Relaxed crystal structures

CaEuN2 (C2/m), relaxed in r2SCAN:
{"group": "C2/m", "cell": {"a": 12.52, "b": 3.564, "c": 6.286, "beta": 95.42}, "sites": [["Ca", "4i", 0.1525, 0, 0.3871], ["Eu", "4i", 0.3654, 0, 0.0916], ["N", "4i", 0.0271, 0, 0.0927], ["N", "4i", 0.2423, 0, 0.755]]}

CaMgN2 (P63/mmc), relaxed in r2SCAN:
{"group": "P6_3/mmc", "cell": {"a": 3.447, "c": 9.456}, "sites": [["Ca", "2a", 0, 0, 0], ["Mg", "2c", "1/3", "2/3", 0.25], ["N", "4f", "1/3", "2/3", 0.6596]]}

SrMgN2 (P63/mmc), relaxed in r2SCAN:
{"group": "P6_3/mmc", "cell": {"a": 3.539, "c": 10.091}, "sites": [["Sr", "2a", 0, 0, 0], ["Mg", "2c", "1/3", "2/3", 0.25], ["N", "4f", "1/3", "2/3", 0.6663]]}

CaMgN2 (P63/mmc), relaxed in HSE06:
{"group": "P6_3/mmc", "cell": {"a": 3.449, "c": 9.408}, "sites": [["Ca", "2a", 0, 0, 0], ["Mg", "2c", "1/3", "2/3", 0.25], ["N", "4f", "1/3", "2/3", 0.6612]]}

Ca2Mg3N4 (P63/mmc), relaxed in r2SCAN:
{"group": "P6_3/mmc", "cell": {"a": 3.489, "c": 21.646}, "sites": [["Ca", "4e", 0, 0, 0.1414], ["Mg", "2c", "1/3", "2/3", 0.25], ["Mg", "4f", "2/3", "1/3", 0.0396], ["N", "4f", "2/3", "1/3", 0.2105], ["N", "4f", "1/3", "2/3", 0.0659]]}

Li2CaN2 (I4/mmm), relaxed in r2SCAN:
{"group": "I4/mmm", "cell": {"a": 3.393, "c": 8.298}, "sites": [["Ca", "2a", 0, 0, 0], ["Li", "4d", 0, 0.5, 0.25], ["N", "4e", 0, 0, 0.3995]]}

Ca4Mg7N8 (P3m1), relaxed in r2SCAN:
{"group": "P3m1", "cell": {"a": 3.506, "c": 23.022}, "sites": [["Ca", "1a", 0, 0, 0.102], ["Ca", "1a", 0, 0, 0.3667], ["Ca", "1a", 0, 0, 0.6308], ["Ca", "1a", 0, 0, 0.8969], ["Mg", "1b", "1/3", "2/3", 0.0001], ["Mg", "1c", "2/3", "1/3", 0.1975], ["Mg", "1b", "1/3", "2/3", 0.2717], ["Mg", "1c", "2/3", "1/3", 0.4616], ["Mg", "1b", "1/3", "2/3", 0.5358], ["Mg", "1c", "2/3", "1/3", 0.7258], ["Mg", "1b", "1/3", "2/3", 0.8], ["N", "1c", "2/3", "1/3", 0.0368], ["N", "1b", "1/3", "2/3", 0.1728], ["N", "1c", "2/3", "1/3", 0.2962], ["N", "1b", "1/3", "2/3", 0.437], ["N", "1c", "2/3", "1/3", 0.5603], ["N", "1b", "1/3", "2/3", 0.7011], ["N", "1c", "2/3", "1/3", 0.8245], ["N", "1c", "2/3", "1/3", 0.9627]]}

Sr2Ca2Mg7N8 (P3m1), relaxed in r2SCAN:
{"group": "P3m1", "cell": {"a": 3.548, "c": 23.559}, "sites": [["Ca", "1a", 0, 0, 0.0992], ["Ca", "1a", 0, 0, 0.3561], ["Sr", "1a", 0, 0, 0.6202], ["Sr", "1a", 0, 0, 0.8928], ["Mg", "1b", "1/3", "2/3", 0], ["Mg", "1c", "2/3", "1/3", 0.1921], ["Mg", "1b", "1/3", "2/3", 0.2638], ["Mg", "1c", "2/3", "1/3", 0.4483], ["Mg", "1b", "1/3", "2/3", 0.5199], ["Mg", "1c", "2/3", "1/3", 0.7204], ["Mg", "1b", "1/3", "2/3", 0.7919], ["N", "1c", "2/3", "1/3", 0.036], ["N", "1b", "1/3", "2/3", 0.1681], ["N", "1c", "2/3", "1/3", 0.2875], ["N", "1b", "1/3", "2/3", 0.4244], ["N", "1c", "2/3", "1/3", 0.5439], ["N", "1b", "1/3", "2/3", 0.6962], ["N", "1c", "2/3", "1/3", 0.8158], ["N", "1c", "2/3", "1/3", 0.964]]}
